Relaxed structures from a DFT study of these cases:
- MoCl5 adsorbed on a full inhibitor layer of isopropanol (bound by iPrOH → C3H7O* + ½ H2; 3.9 per nm²) on bare Mo(110)
- the reaction MoCl5 → MoCl4* + Cl* at a full inhibitor layer of isopropanol (bound by iPrOH → C3H7O* + ½ H2; 3.9 per nm²) on bare Mo(110)
- MoCl5 adsorbed on a full inhibitor layer of isopropanol (bound by iPrOH → C3H7O* + ½ H2; 3.9 per nm²), less one molecule per cell, on bare Mo(110)
- the reaction MoCl5 → MoCl4* + Cl* at a full inhibitor layer of isopropanol (bound by iPrOH → C3H7O* + ½ H2; 3.9 per nm²), less one molecule per cell, on bare Mo(110)

They can include metastable forms and reference structures, such as a clean host or a free molecule. Learned potentials proposed many of the starting structures, and made any amorphous part.

A slab (C15H35Mo88O5), relaxed in r2SCAN+rVV10 with the first 44 atoms held:
143
Lattice="12.9631 0 0 -6.1003 11.8623 0 0 0 25" pbc="T T F"
Mo 6.482 0 6
Mo 9.15 0.539 6
Mo 11.819 1.078 6
Mo 1.525 1.618 6
Mo 4.194 2.157 6
Mo 6.863 2.696 6
Mo 9.532 3.235 6
Mo -0.762 3.774 6
Mo 1.906 4.314 6
Mo 4.575 4.853 6
Mo 7.244 5.392 6
Mo -3.05 5.931 6
Mo -0.381 6.47 6
Mo 2.288 7.01 6
Mo 4.957 7.549 6
Mo 7.625 8.088 6
Mo -2.669 8.627 6
Mo 0 9.166 6
Mo 2.669 9.706 6
Mo 5.338 10.245 6
Mo -4.957 10.784 6
Mo -2.288 11.323 6
Mo 0 0 8.223
Mo 2.669 0.539 8.223
Mo 5.338 1.078 8.223
Mo 8.007 1.618 8.223
Mo 10.676 2.157 8.223
Mo 0.381 2.696 8.223
Mo 3.05 3.235 8.223
Mo 5.719 3.774 8.223
Mo 8.388 4.314 8.223
Mo -1.906 4.853 8.223
Mo 0.763 5.392 8.223
Mo 3.431 5.931 8.223
Mo 6.1 6.47 8.223
Mo 8.769 7.01 8.223
Mo -1.525 7.549 8.223
Mo 1.144 8.088 8.223
Mo 3.813 8.627 8.223
Mo 6.482 9.166 8.223
Mo -3.813 9.706 8.223
Mo -1.144 10.245 8.223
Mo 1.525 10.784 8.223
Mo 4.194 11.323 8.223
Mo 9.156 0.546 10.431
Mo 11.807 1.086 10.439
Mo 1.512 1.616 10.441
Mo 6.87 2.694 10.444
Mo 9.536 3.226 10.435
Mo -0.392 6.469 10.441
Mo -2.66 8.624 10.429
Mo -2.303 11.316 10.442
Mo 4.193 2.162 10.453
Mo -0.759 3.789 10.459
Mo 1.909 4.327 10.475
Mo 4.584 4.868 10.465
Mo 7.242 5.395 10.474
Mo 9.902 5.926 10.462
Mo 2.282 6.98 10.451
Mo 4.955 7.553 10.469
Mo 7.622 8.088 10.492
Mo 0.006 9.156 10.47
Mo 2.672 9.708 10.466
Mo 5.348 10.253 10.508
Mo -4.968 10.771 10.476
Mo 0.376 11.852 10.471
Mo 0.101 0.062 12.634
Mo 2.757 0.606 12.566
Mo 5.372 1.102 12.592
Mo 8.014 1.619 12.583
Mo 10.671 2.114 12.574
Mo 0.363 2.64 12.58
Mo 3.04 3.19 12.577
Mo 5.688 3.715 12.576
Mo 8.36 4.273 12.613
Mo -1.847 4.837 12.575
Mo 8.803 7.033 12.614
Mo -1.614 7.476 12.583
Mo 1.071 8.126 12.591
Mo 3.786 8.573 12.584
Mo -3.812 9.71 12.645
Mo -1.231 10.207 12.627
Mo 1.528 10.859 12.598
Mo 4.204 11.343 12.638
Mo 0.748 5.407 12.683
Mo 3.471 6.009 12.69
Mo 6.087 6.444 12.684
Mo 6.426 9.136 12.755
O 0.411 9.698 14.038
O 7.849 5.784 14.069
O 4.617 9.8 14.129
O -5.31 10.468 14.104
O 2.157 5.526 14.299
H 2.595 3.576 14.884
H 2.99 9.094 15.14
H -3.886 11.544 15.086
C 2.344 4.566 15.345
H 2.902 11.526 15.328
H 9.134 3.805 15.384
C 3.92 9.623 15.4
C -4.743 10.913 15.38
H -0.024 0.703 15.512
H 0.247 4.07 15.457
C 8.237 5.771 15.479
H 9.213 6.275 15.515
H 0.141 7.523 15.532
H -1.416 8.371 15.471
H -3.655 9.061 15.539
C 0.295 9.676 15.488
H 4.395 5.122 15.592
H -1.424 10.97 15.562
H 0.124 11.824 15.634
H 7.032 7.5 15.755
H 4.886 7.771 15.818
H 7.424 3.816 15.855
C -0.405 8.398 15.896
H 1.317 9.666 15.875
C 8.376 4.345 15.959
C -0.407 10.927 15.966
C 3.578 10.974 15.991
C 1.056 4.39 16.122
H 4.473 11.582 16.124
C -5.724 11.766 16.145
C 3.505 4.998 16.214
C -4.227 9.74 16.179
H 6.269 5.997 16.296
C 7.21 6.549 16.252
C 4.719 8.728 16.31
H 6.415 11.165 16.527
H 0.768 5.336 16.588
H 5.682 9.173 16.562
H 7.918 9.185 16.638
H 3.276 5.95 16.699
H 1.184 3.637 16.903
H 0.888 0.363 16.995
H 3.712 4.248 16.98
H 8.67 4.339 17.012
H -0.484 8.336 16.984
H -3.569 10.101 16.973
H 3.092 10.848 16.962
H -0.459 10.929 17.057
H 4.166 8.552 17.236
H 7.551 6.738 17.273
